Relaxed structures from a DFT study of these cases:
- (cyclopentadienyl)tris(dimethylamido)hafnium adsorbed on a full inhibitor layer of ethanol (bound by EtOH → C2H5O* + ½ H2; 4.7 per nm²) on bare Cu(111)
- the reaction HfCp(NMe2)3 → C11H22HfN3* + H* (by C-H scission; HfCp(NMe2)3 = (cyclopentadienyl)tris(dimethylamido)hafnium) at a full inhibitor layer of ethanol (bound by EtOH → C2H5O* + ½ H2; 4.7 per nm²) on bare Cu(111)
- the reaction [C2H5O]* + HfCp(NMe2)3 → NMe2* + [C2H5O]Hf(C5H5)(NMe2)2 (HfCp(NMe2)3 = (cyclopentadienyl)tris(dimethylamido)hafnium) at a full inhibitor layer of ethanol (bound by EtOH → C2H5O* + ½ H2; 4.7 per nm²) on bare Cu(111)
- the reaction HfCp(NMe2)3 → Hf(C5H5)(NMe2)2* + NMe2* (HfCp(NMe2)3 = (cyclopentadienyl)tris(dimethylamido)hafnium) at a full inhibitor layer of ethanol (bound by EtOH → C2H5O* + ½ H2; 4.7 per nm²) on bare Cu(111)
- (cyclopentadienyl)tris(dimethylamido)hafnium adsorbed on a full inhibitor layer of ethanol (bound by EtOH → C2H5O* + ½ H2; 4.7 per nm²), less one molecule per cell, on bare Cu(111)
- the reaction HfCp(NMe2)3 → Hf(C5H5)(NMe2)2* + NMe2* (HfCp(NMe2)3 = (cyclopentadienyl)tris(dimethylamido)hafnium) at a full inhibitor layer of ethanol (bound by EtOH → C2H5O* + ½ H2; 4.7 per nm²), less one molecule per cell, on bare Cu(111)
- the reaction [C2H5O]* + HfCp(NMe2)3 → NMe2* + [C2H5O]Hf(C5H5)(NMe2)2 (HfCp(NMe2)3 = (cyclopentadienyl)tris(dimethylamido)hafnium) at a full inhibitor layer of ethanol (bound by EtOH → C2H5O* + ½ H2; 4.7 per nm²), less one molecule per cell, on bare Cu(111)
- the reaction HfCp(NMe2)3 → C11H22HfN3* + H* (by C-H scission; HfCp(NMe2)3 = (cyclopentadienyl)tris(dimethylamido)hafnium) at a full inhibitor layer of ethanol (bound by EtOH → C2H5O* + ½ H2; 4.7 per nm²), less one molecule per cell, on bare Cu(111)

They can include metastable forms and reference structures, such as a clean host or a free molecule. Learned potentials proposed many of the starting structures, and made any amorphous part.

A slab (C25Cu108H58HfN3O7), relaxed in r2SCAN+rVV10 with the first 54 atoms held:
202
Lattice="13.0813 0 0 -6.5407 11.3288 0 0 0 30" pbc="T T F"
Cu 2.907 0 6
Cu 7.267 0 6
Cu 11.628 0 6
Cu 0.727 1.259 6
Cu 5.087 1.259 6
Cu 9.448 1.259 6
Cu -1.454 2.518 6
Cu 2.907 2.518 6
Cu 7.267 2.518 6
Cu 0.727 3.776 6
Cu 5.087 3.776 6
Cu 9.448 3.776 6
Cu -1.454 5.035 6
Cu 2.907 5.035 6
Cu 7.267 5.035 6
Cu -3.634 6.294 6
Cu 0.727 6.294 6
Cu 5.087 6.294 6
Cu -1.454 7.553 6
Cu 2.907 7.553 6
Cu 7.267 7.553 6
Cu -3.634 8.811 6
Cu 0.727 8.811 6
Cu 5.087 8.811 6
Cu -5.814 10.07 6
Cu -1.453 10.07 6
Cu 2.907 10.07 6
Cu 1.454 0 8.056
Cu 5.814 0 8.056
Cu 10.174 0 8.056
Cu -0.727 1.259 8.056
Cu 3.634 1.259 8.056
Cu 7.994 1.259 8.056
Cu 1.454 2.518 8.056
Cu 5.814 2.518 8.056
Cu 10.174 2.518 8.056
Cu -0.727 3.776 8.056
Cu 3.634 3.776 8.056
Cu 7.994 3.776 8.056
Cu -2.907 5.035 8.056
Cu 1.454 5.035 8.056
Cu 5.814 5.035 8.056
Cu -0.727 6.294 8.056
Cu 3.634 6.294 8.056
Cu 7.994 6.294 8.056
Cu -2.907 7.553 8.056
Cu 1.454 7.553 8.056
Cu 5.814 7.553 8.056
Cu -5.087 8.811 8.056
Cu -0.727 8.811 8.056
Cu 3.634 8.811 8.056
Cu -2.907 10.07 8.056
Cu 1.454 10.07 8.056
Cu 5.814 10.07 8.056
Cu 2.159 1.239 10.095
Cu 6.51 1.248 10.098
Cu 10.891 1.243 10.111
Cu -0.008 2.518 10.147
Cu 4.347 2.488 10.08
Cu 8.724 2.501 10.09
Cu 2.177 3.762 10.114
Cu 6.55 3.778 10.09
Cu 10.891 3.758 10.08
Cu 0.01 5.02 10.084
Cu 4.333 5.015 10.088
Cu 8.723 5.018 10.125
Cu -2.202 6.302 10.123
Cu 2.173 6.288 10.121
Cu 6.555 6.285 10.084
Cu -0.015 7.521 10.12
Cu 4.352 7.545 10.082
Cu 8.717 7.545 10.123
Cu -2.195 8.799 10.092
Cu 2.182 8.802 10.084
Cu 6.532 8.784 10.147
Cu -4.37 10.057 10.134
Cu -0.022 10.059 10.073
Cu 4.348 10.056 10.112
Cu -2.191 11.317 10.119
Cu 2.188 11.317 10.132
Cu 6.527 11.313 10.08
Cu 0.718 1.276 12.138
Cu -1.423 2.541 12.143
Cu 2.895 2.531 12.097
Cu 7.239 2.491 12.087
Cu 5.096 3.759 12.076
Cu 9.429 3.775 12.139
Cu -1.452 5.037 12.059
Cu 5.094 6.247 12.052
Cu 2.888 7.517 12.127
Cu 0.722 8.814 12.067
Cu 5.12 8.757 12.146
Cu -1.41 10.075 12.118
Cu -3.674 11.282 12.138
Cu 0.702 11.316 12.108
Cu 5.023 11.305 12.106
Cu 9.377 1.204 12.185
Cu 5.144 1.255 12.208
Cu 0.706 3.751 12.183
Cu 2.987 5.023 12.168
Cu 7.223 4.953 12.155
Cu -3.585 6.257 12.176
Cu 0.7 6.334 12.167
Cu -1.441 7.505 12.194
Cu 7.248 7.548 12.188
Cu -3.67 8.801 12.165
Cu 7.262 10.023 12.163
Cu 2.841 10.088 12.193
O 12.999 0.015 13.51
O 3.558 1.262 13.522
O 10.188 2.489 13.524
O 1.501 5.065 13.541
O 8.008 6.184 13.549
O 3.657 8.754 13.534
O -2.155 8.863 13.539
H 3.787 3.719 14.607
H 4.276 6.427 14.645
H 8.096 0.868 14.689
H 7.443 3.871 14.831
C 3.386 1.624 14.886
C 10.306 2.559 14.938
H -0.836 3.477 14.919
H -2.182 4.62 14.931
H 5.646 7.521 14.85
C 3.731 8.488 14.926
C -1.878 9.153 14.899
H 1.175 10.488 14.872
H -4.554 10.597 14.927
C 6.502 11.309 14.926
H 5.211 2.74 14.958
H 6.086 4.984 15.001
C 1.474 5.198 14.958
C 8.013 5.944 14.952
H -0.494 6.055 14.988
H 0.807 7.242 14.988
H 2.314 1.771 15.079
H -0.791 9.095 15.053
H 7.314 9.328 15.109
H -2.177 10.19 15.1
C 4.158 2.882 15.207
C 4.631 7.305 15.197
H 2.814 11.07 15.223
H 0.152 0.996 15.3
H 10.668 1.595 15.313
C -1.829 3.666 15.336
C 7.11 4.79 15.324
H 2.481 5.443 15.314
H 9.039 5.737 15.275
H 2.716 8.305 15.306
H 5.517 11.003 15.306
C 1.755 11.315 15.321
H 9.313 2.722 15.375
H 1.203 4.23 15.4
C 0.498 6.271 15.386
H 4.111 9.376 15.445
C -5.508 10.351 15.4
H 3.727 0.799 15.524
H 7.69 6.857 15.468
H -2.298 7.179 15.648
H -3.68 8.283 15.671
C -2.604 8.211 15.829
H 5.861 0.007 16.307
H 6.456 1.678 16.33
H 4.075 3.143 16.267
H 4.67 7.058 16.262
H -1.75 3.753 16.423
H 7.113 4.628 16.407
H 0.437 6.337 16.477
H -5.383 10.388 16.486
N 7.939 0.224 16.695
C 6.57 0.691 16.799
H -2.391 8.455 16.874
H 12.152 0.612 17.338
H 0.024 8.839 17.291
H 5.663 9.504 17.325
H 6.261 0.802 17.846
H 2.421 7.784 17.826
H 10.813 1.46 18.119
H 7.96 2.604 18.064
C 11.46 0.583 18.189
C 0.559 8.929 18.225
C 5.029 9.541 18.222
N 4.138 10.68 18.197
H 4.475 8.605 18.269
C 1.829 8.38 18.507
Hf 2.124 10.921 18.481
H 12.066 0.682 19.104
C 8.249 2.634 19.116
H 5.709 9.578 19.089
H 9.102 3.328 19.206
C 0.136 9.651 19.364
H -0.792 10.195 19.466
N 8.597 1.312 19.591
H 7.419 3.075 19.691
C 2.187 8.749 19.829
H 3.104 8.488 20.336
C 1.14 9.532 20.359
C 9.045 1.361 20.966
H 9.889 2.058 21.086
H 9.387 0.379 21.305
H 1.105 9.971 21.345
H 8.251 1.696 21.653

A slab (C25Cu108H58HfN3O7), relaxed in r2SCAN+rVV10 with the first 54 atoms held:
202
Lattice="13.0813 0 0 -6.5407 11.3288 0 0 0 30" pbc="T T F"
Cu 2.907 0 6
Cu 7.267 0 6
Cu 11.628 0 6
Cu 0.727 1.259 6
Cu 5.087 1.259 6
Cu 9.448 1.259 6
Cu -1.454 2.518 6
Cu 2.907 2.518 6
Cu 7.267 2.518 6
Cu 0.727 3.776 6
Cu 5.087 3.776 6
Cu 9.448 3.776 6
Cu -1.454 5.035 6
Cu 2.907 5.035 6
Cu 7.267 5.035 6
Cu -3.634 6.294 6
Cu 0.727 6.294 6
Cu 5.087 6.294 6
Cu -1.454 7.553 6
Cu 2.907 7.553 6
Cu 7.267 7.553 6
Cu -3.634 8.811 6
Cu 0.727 8.811 6
Cu 5.087 8.811 6
Cu -5.814 10.07 6
Cu -1.453 10.07 6
Cu 2.907 10.07 6
Cu 1.454 0 8.056
Cu 5.814 0 8.056
Cu 10.174 0 8.056
Cu -0.727 1.259 8.056
Cu 3.634 1.259 8.056
Cu 7.994 1.259 8.056
Cu 1.454 2.518 8.056
Cu 5.814 2.518 8.056
Cu 10.174 2.518 8.056
Cu -0.727 3.776 8.056
Cu 3.634 3.776 8.056
Cu 7.994 3.776 8.056
Cu -2.907 5.035 8.056
Cu 1.454 5.035 8.056
Cu 5.814 5.035 8.056
Cu -0.727 6.294 8.056
Cu 3.634 6.294 8.056
Cu 7.994 6.294 8.056
Cu -2.907 7.553 8.056
Cu 1.454 7.553 8.056
Cu 5.814 7.553 8.056
Cu -5.087 8.811 8.056
Cu -0.727 8.811 8.056
Cu 3.634 8.811 8.056
Cu -2.907 10.07 8.056
Cu 1.454 10.07 8.056
Cu 5.814 10.07 8.056
Cu 2.158 1.239 10.093
Cu 6.51 1.247 10.098
Cu 10.891 1.244 10.109
Cu -0.008 2.519 10.149
Cu 4.348 2.488 10.078
Cu 8.724 2.501 10.089
Cu 2.176 3.763 10.112
Cu 6.551 3.778 10.088
Cu 10.89 3.758 10.078
Cu 0.01 5.02 10.079
Cu 4.332 5.014 10.085
Cu 8.724 5.018 10.122
Cu -2.201 6.303 10.12
Cu 2.174 6.288 10.116
Cu 6.557 6.285 10.081
Cu -0.015 7.522 10.117
Cu 4.353 7.546 10.077
Cu 8.719 7.547 10.118
Cu -2.194 8.799 10.089
Cu 2.182 8.802 10.082
Cu 6.533 8.786 10.145
Cu -4.369 10.059 10.134
Cu -0.021 10.06 10.07
Cu 4.349 10.057 10.11
Cu -2.191 11.319 10.117
Cu 2.189 11.316 10.133
Cu 6.527 11.314 10.078
Cu 5.095 6.247 12.045
Cu 0.717 1.28 12.138
Cu -1.427 2.542 12.144
Cu 2.896 2.532 12.091
Cu 7.238 2.491 12.085
Cu 5.096 3.759 12.073
Cu 9.426 3.778 12.139
Cu -1.453 5.038 12.054
Cu 2.889 7.515 12.119
Cu 0.723 8.814 12.063
Cu 5.124 8.757 12.139
Cu -1.409 10.074 12.112
Cu -3.673 11.287 12.137
Cu 0.704 11.315 12.109
Cu 5.025 11.306 12.103
Cu 9.377 1.202 12.183
Cu 5.144 1.255 12.214
Cu 0.704 3.754 12.183
Cu 2.985 5.022 12.167
Cu 7.222 4.953 12.155
Cu -3.585 6.26 12.167
Cu 0.701 6.334 12.158
Cu -1.438 7.505 12.195
Cu 7.251 7.554 12.182
Cu -3.666 8.807 12.162
Cu 7.263 10.028 12.163
Cu 2.844 10.084 12.199
O 12.998 0.019 13.513
O 3.552 1.266 13.523
O 10.18 2.486 13.52
O 1.493 5.074 13.54
O 8.006 6.197 13.537
O 3.673 8.73 13.53
O -2.156 8.861 13.54
H 3.722 3.738 14.609
H 4.267 6.362 14.625
H 8.222 0.736 14.713
H 7.543 3.885 14.825
H 5.657 7.439 14.798
C 3.339 1.639 14.879
C 10.3 2.497 14.936
H -0.849 3.427 14.938
H -0.546 6.045 14.929
C 8.047 5.973 14.942
C 3.76 8.436 14.915
C -1.902 9.212 14.891
H 1.187 10.389 14.919
H -4.579 10.578 14.949
C 6.484 11.308 14.929
H 2.261 1.78 15.04
H 5.152 2.774 14.982
H -2.2 4.56 15.038
C 1.434 5.214 14.955
H 0.738 7.252 14.975
H -2.227 10.249 15.044
H 6.156 4.947 15.066
H -0.816 9.186 15.061
H 7.275 9.32 15.12
C 4.094 2.905 15.213
H 9.087 5.813 15.244
C 4.646 7.238 15.165
H 0.138 0.992 15.311
H 10.662 1.517 15.266
C 7.199 4.786 15.342
H 2.43 5.479 15.33
H 2.746 8.263 15.301
H 5.493 11.008 15.295
H 9.307 2.64 15.38
C -1.837 3.588 15.38
H 1.171 4.244 15.397
C 0.431 6.273 15.358
H 4.162 9.309 15.443
C -5.54 10.34 15.413
H 2.821 10.892 15.4
C 1.775 11.199 15.39
H 3.669 0.823 15.533
H 7.697 6.877 15.456
H -3.691 8.307 15.648
H -2.261 7.269 15.75
C -2.62 8.294 15.851
H 5.827 0.235 16.093
H 6.635 1.806 16.141
H 4.703 6.995 16.231
H 3.991 3.162 16.272
H 7.256 4.615 16.422
H 0.336 6.331 16.446
H -1.739 3.612 16.47
H -5.424 10.377 16.5
N 7.855 0.193 16.718
C 6.557 0.837 16.655
H -2.464 8.615 16.885
H 11.897 0.741 17.341
H 5.613 9.675 17.343
H -0.197 8.868 17.412
H 2.258 7.811 17.579
H 6.154 1.021 17.655
H 8.554 2.37 18.059
C 11.244 0.647 18.221
H 10.547 1.489 18.197
H 4.448 8.651 18.18
C 4.95 9.616 18.218
N 3.999 10.704 18.226
C 0.433 8.873 18.289
C 1.731 8.314 18.379
Hf 1.97 10.809 18.514
H 11.877 0.767 19.114
C 8.238 2.435 19.103
H 7.307 3.021 19.129
H 5.598 9.631 19.11
C 0.126 9.458 19.541
N 8.033 1.112 19.676
H 8.997 3.006 19.659
C 2.216 8.539 19.689
H -0.786 9.982 19.791
H 3.181 8.245 20.071
C 1.23 9.245 20.405
C 7.485 1.255 21.008
H 6.557 1.847 20.993
H 1.309 9.562 21.433
H 7.257 0.289 21.452
H 8.183 1.778 21.68

A slab (C25Cu108H58HfN3O7), relaxed in r2SCAN+rVV10 with the first 54 atoms held:
202
Lattice="13.0813 0 0 -6.5407 11.3288 0 0 0 30" pbc="T T F"
Cu 2.907 0 6
Cu 7.267 0 6
Cu 11.628 0 6
Cu 0.727 1.259 6
Cu 5.087 1.259 6
Cu 9.448 1.259 6
Cu -1.454 2.518 6
Cu 2.907 2.518 6
Cu 7.267 2.518 6
Cu 0.727 3.776 6
Cu 5.087 3.776 6
Cu 9.448 3.776 6
Cu -1.454 5.035 6
Cu 2.907 5.035 6
Cu 7.267 5.035 6
Cu -3.634 6.294 6
Cu 0.727 6.294 6
Cu 5.087 6.294 6
Cu -1.454 7.553 6
Cu 2.907 7.553 6
Cu 7.267 7.553 6
Cu -3.634 8.811 6
Cu 0.727 8.811 6
Cu 5.087 8.811 6
Cu -5.814 10.07 6
Cu -1.453 10.07 6
Cu 2.907 10.07 6
Cu 1.454 0 8.056
Cu 5.814 0 8.056
Cu 10.174 0 8.056
Cu -0.727 1.259 8.056
Cu 3.634 1.259 8.056
Cu 7.994 1.259 8.056
Cu 1.454 2.518 8.056
Cu 5.814 2.518 8.056
Cu 10.174 2.518 8.056
Cu -0.727 3.776 8.056
Cu 3.634 3.776 8.056
Cu 7.994 3.776 8.056
Cu -2.907 5.035 8.056
Cu 1.454 5.035 8.056
Cu 5.814 5.035 8.056
Cu -0.727 6.294 8.056
Cu 3.634 6.294 8.056
Cu 7.994 6.294 8.056
Cu -2.907 7.553 8.056
Cu 1.454 7.553 8.056
Cu 5.814 7.553 8.056
Cu -5.087 8.811 8.056
Cu -0.727 8.811 8.056
Cu 3.634 8.811 8.056
Cu -2.907 10.07 8.056
Cu 1.454 10.07 8.056
Cu 5.814 10.07 8.056
Cu 2.156 1.24 10.1
Cu 6.52 1.224 10.121
Cu 10.895 1.243 10.105
Cu 4.349 2.488 10.079
Cu 8.723 2.503 10.084
Cu 2.176 3.761 10.12
Cu 6.546 3.778 10.082
Cu 10.892 3.758 10.078
Cu 0.008 5.021 10.08
Cu 4.33 5.013 10.088
Cu 8.723 5.018 10.12
Cu -2.203 6.303 10.12
Cu 2.174 6.284 10.114
Cu 6.557 6.288 10.082
Cu -0.008 7.54 10.132
Cu 4.353 7.543 10.075
Cu 8.719 7.544 10.122
Cu -2.194 8.8 10.086
Cu 2.179 8.799 10.092
Cu 6.532 8.791 10.143
Cu -4.372 10.06 10.138
Cu -0.021 10.057 10.067
Cu 4.331 10.056 10.128
Cu -2.192 11.322 10.116
Cu 2.183 11.315 10.126
Cu 6.528 11.314 10.085
Cu -0.007 2.517 10.151
Cu 5.099 6.239 12.042
Cu 9.401 1.222 12.146
Cu -1.425 2.544 12.14
Cu 2.898 2.524 12.105
Cu 7.242 2.488 12.076
Cu 5.094 3.759 12.075
Cu 9.433 3.774 12.129
Cu -1.455 5.039 12.055
Cu 7.227 4.951 12.14
Cu 0.699 6.332 12.143
Cu 2.901 7.495 12.116
Cu 0.722 8.817 12.118
Cu 5.129 8.757 12.131
Cu -1.434 10.095 12.092
Cu -3.686 11.29 12.143
Cu 5.027 11.301 12.104
Cu 0.709 1.282 12.153
Cu 5.14 1.264 12.206
Cu 0.709 3.76 12.189
Cu 2.979 5.013 12.176
Cu -3.594 6.257 12.182
Cu -1.447 7.504 12.183
Cu 7.256 7.545 12.18
Cu -3.673 8.8 12.162
Cu 7.262 10.027 12.183
Cu 2.847 10.077 12.25
Cu 0.712 11.311 12.177
H 1.279 10.048 13.182
O -2.137 8.891 13.521
O 12.971 0.029 13.551
O 3.528 1.239 13.56
O 10.188 2.504 13.553
O 1.482 5.122 13.572
O 8.006 6.132 13.585
O 3.75 8.609 13.564
H 8.659 0.5 14.475
H 7.447 3.732 14.639
H 4.331 6.204 14.611
H 5.777 7.216 14.641
H 3.483 3.698 14.657
H -1.889 4.607 14.833
C 3.191 1.584 14.89
H -0.711 3.293 14.879
H -0.49 6.36 14.864
H 0.888 7.457 14.855
C 3.944 8.298 14.924
C -2.041 9.152 14.904
H 5.892 0.452 14.989
H 2.097 1.666 14.974
C 10.326 2.645 14.952
H 6.117 4.819 15.013
C 1.419 5.367 14.967
C 8.057 5.764 14.954
C 6.297 11.297 14.957
C 4.798 7.063 15.106
H 6.949 9.256 15.131
H -2.408 10.173 15.088
H 4.924 2.831 15.166
H 9.091 5.514 15.222
H -0.982 9.123 15.206
H 5.249 11.079 15.211
H 6.982 1.795 15.327
C 3.843 2.888 15.297
C -1.665 3.638 15.29
C 7.154 4.589 15.256
H 2.427 5.58 15.346
C 0.501 6.529 15.289
H -3.89 8.174 15.301
H -4.837 10.446 15.271
C 2.008 11.146 15.314
H -0.011 0.954 15.387
H 10.56 1.667 15.396
H 9.369 2.973 15.378
H 2.966 8.164 15.41
H 4.439 9.149 15.413
H 1.073 4.457 15.476
H -2.477 7.145 15.542
C -5.875 10.237 15.541
H 2.775 10.405 15.499
H 3.507 0.775 15.569
H 7.763 6.623 15.572
C -2.868 8.154 15.681
C 6.527 0.904 15.763
H 4.946 6.82 16.163
N 1.018 11.283 16.17
H 3.619 3.137 16.339
H 7.218 4.311 16.314
H -1.562 3.77 16.372
H 0.405 6.657 16.372
H 5.908 1.198 16.609
H 7.126 10.197 16.632
H -2.891 8.38 16.75
H -1.819 10.463 17.225
H 8.276 2.301 17.404
H 4.634 8.969 17.544
H 3.017 7.197 17.604
H -0.774 8.131 18.01
C -1.286 10.29 18.148
H 4.211 10.593 18.105
H 9.805 2.64 18.218
Hf 1.229 10.631 18.2
N 2.65 9.172 18.252
C 4.065 9.529 18.297
C 8.784 2.259 18.368
H 1.463 7.437 18.402
C 2.509 7.737 18.414
C -0.733 9.057 18.566
N 8.803 0.906 18.883
H 5.249 0.97 19.114
H 8.273 2.953 19.054
C -1.013 11.255 19.143
H 4.504 9.29 19.278
H 2.955 7.397 19.361
C -0.106 9.263 19.817
H 10.528 1.15 20.077
C 9.479 0.831 20.162
C -0.278 10.623 20.177
H 0.419 8.517 20.396
H 2.942 11.133 20.542
H 9 1.469 20.921
H 0.089 11.096 21.075

A slab (C25Cu108H58HfN3O7), relaxed in r2SCAN+rVV10 with the first 54 atoms held:
202
Lattice="13.0813 0 0 -6.5407 11.3288 0 0 0 30" pbc="T T F"
Cu 2.907 0 6
Cu 7.267 0 6
Cu 11.628 0 6
Cu 0.727 1.259 6
Cu 5.087 1.259 6
Cu 9.448 1.259 6
Cu -1.454 2.518 6
Cu 2.907 2.518 6
Cu 7.267 2.518 6
Cu 0.727 3.776 6
Cu 5.087 3.776 6
Cu 9.448 3.776 6
Cu -1.454 5.035 6
Cu 2.907 5.035 6
Cu 7.267 5.035 6
Cu -3.634 6.294 6
Cu 0.727 6.294 6
Cu 5.087 6.294 6
Cu -1.454 7.553 6
Cu 2.907 7.553 6
Cu 7.267 7.553 6
Cu -3.634 8.811 6
Cu 0.727 8.811 6
Cu 5.087 8.811 6
Cu -5.814 10.07 6
Cu -1.453 10.07 6
Cu 2.907 10.07 6
Cu 1.454 0 8.056
Cu 5.814 0 8.056
Cu 10.174 0 8.056
Cu -0.727 1.259 8.056
Cu 3.634 1.259 8.056
Cu 7.994 1.259 8.056
Cu 1.454 2.518 8.056
Cu 5.814 2.518 8.056
Cu 10.174 2.518 8.056
Cu -0.727 3.776 8.056
Cu 3.634 3.776 8.056
Cu 7.994 3.776 8.056
Cu -2.907 5.035 8.056
Cu 1.454 5.035 8.056
Cu 5.814 5.035 8.056
Cu -0.727 6.294 8.056
Cu 3.634 6.294 8.056
Cu 7.994 6.294 8.056
Cu -2.907 7.553 8.056
Cu 1.454 7.553 8.056
Cu 5.814 7.553 8.056
Cu -5.087 8.811 8.056
Cu -0.727 8.811 8.056
Cu 3.634 8.811 8.056
Cu -2.907 10.07 8.056
Cu 1.454 10.07 8.056
Cu 5.814 10.07 8.056
Cu 2.164 1.239 10.096
Cu 6.521 1.233 10.104
Cu 10.895 1.246 10.104
Cu -0.004 2.519 10.144
Cu 4.355 2.487 10.08
Cu 8.725 2.501 10.081
Cu 2.181 3.759 10.119
Cu 6.548 3.782 10.086
Cu 10.891 3.762 10.074
Cu 0.005 5.022 10.084
Cu 4.335 5.019 10.089
Cu 8.719 5.022 10.121
Cu -2.206 6.309 10.12
Cu 2.159 6.266 10.08
Cu 6.554 6.285 10.085
Cu -0.013 7.538 10.139
Cu 8.709 7.549 10.123
Cu 4.365 7.553 10.082
Cu -2.191 8.807 10.11
Cu 2.171 8.813 10.086
Cu -4.377 10.058 10.134
Cu -0.026 10.052 10.057
Cu 4.356 10.062 10.116
Cu -2.181 11.311 10.134
Cu 2.185 11.305 10.141
Cu 6.533 11.32 10.08
Cu 6.522 8.79 10.163
Cu 2.884 7.506 12.029
Cu 11.597 0.008 12.095
Cu 0.731 1.292 12.147
Cu -1.421 2.55 12.131
Cu 2.905 2.529 12.102
Cu 7.244 2.49 12.076
Cu 5.098 3.768 12.077
Cu 9.423 3.784 12.117
Cu -1.457 5.044 12.055
Cu 5.074 6.262 12.068
Cu 0.747 8.814 12.132
Cu -3.665 11.279 12.135
Cu 0.723 11.309 12.147
Cu 9.387 1.196 12.158
Cu 5.142 1.271 12.196
Cu 0.707 3.758 12.178
Cu 2.981 5.024 12.168
Cu 7.218 4.954 12.153
Cu -3.6 6.26 12.175
Cu 0.699 6.339 12.165
Cu -1.457 7.502 12.2
Cu 7.218 7.558 12.189
Cu 5.068 8.749 12.211
Cu -3.691 8.807 12.161
Cu 2.912 10.032 12.213
Cu 7.25 10.035 12.169
Cu -1.395 10.063 12.172
H 0.167 10.079 13.13
O 13.019 0.029 13.535
O 3.558 1.242 13.544
O 10.168 2.509 13.51
O 1.492 5.067 13.553
O 7.968 6.212 13.553
O -2.239 8.808 13.581
O 3.978 9.338 13.818
H 3.157 7.446 14.152
H 2.258 11.266 14.434
H 6.95 1.129 14.718
H 3.685 3.684 14.654
C 3.457 8.375 14.691
C 3.316 1.581 14.894
C 10.245 2.622 14.91
H -0.901 3.552 14.938
H 7.108 4.028 14.861
H -2.255 4.684 14.876
H 5.855 5.264 14.945
C -1.933 9.096 14.924
C 6.4 11.245 14.939
H 2.233 1.7 15.047
C 1.523 5.217 14.959
C 7.875 6.033 14.954
H 0.788 7.235 14.991
H -0.837 9.064 15.043
H 7.221 9.269 15.019
H 5.109 2.752 15.07
H -0.471 6.009 15.075
H 2.521 8.745 15.153
H -2.247 10.127 15.152
H -4.652 10.55 15.152
H 5.389 10.907 15.204
H 10.608 1.668 15.318
H 9.235 2.793 15.319
C 4.042 2.854 15.269
C -1.909 3.744 15.317
C 6.844 4.986 15.319
H 2.539 5.503 15.27
H 8.857 5.738 15.345
H 5.374 7.623 15.284
H 0.02 0.91 15.389
H 1.306 4.246 15.43
C 0.532 6.262 15.421
H 7.617 6.992 15.422
H 3.645 0.753 15.543
C -5.659 10.252 15.453
C 2.368 11.161 15.516
H -2.337 7.102 15.613
C 6.866 0.992 15.803
C 4.465 7.999 15.761
H -3.687 8.227 15.81
C -2.603 8.128 15.873
H 3.251 10.661 15.899
H 5.961 0.409 16.003
N 8.034 0.305 16.344
H 6.766 1.965 16.288
H 3.893 3.107 16.325
H -1.865 3.861 16.405
H 6.787 4.86 16.407
H 4.071 7.221 16.422
H 4.741 8.87 16.365
H 0.52 6.34 16.513
H -5.693 10.17 16.546
H -2.294 8.312 16.908
H 0.423 8.862 16.856
H 11.446 0.794 17.367
H 10 1.721 17.767
C 0.53 9.13 17.897
C 10.768 1.055 18.19
H -1.319 10.308 18.29
H 2.482 8.224 18.436
H 5.34 9.995 18.518
Hf 1.649 11.311 18.482
H 5.565 1.394 18.578
H 6.023 3.094 18.6
C 1.612 8.789 18.735
C -0.385 9.903 18.655
N 3.629 11.192 18.784
H 11.331 1.64 18.93
C 6.146 2.139 19.128
N 7.546 1.764 19.213
C 4.638 10.302 19.306
H 8.287 3.734 19.408
H 4.183 9.404 19.723
C 8.305 2.768 19.932
H 9.346 2.464 20.047
C 1.375 9.359 20.012
C 0.133 10.041 19.966
H 5.694 2.25 20.126
H 5.226 10.789 20.095
H -0.33 10.577 20.78
H 7.891 2.934 20.937
H 2.022 9.286 20.874
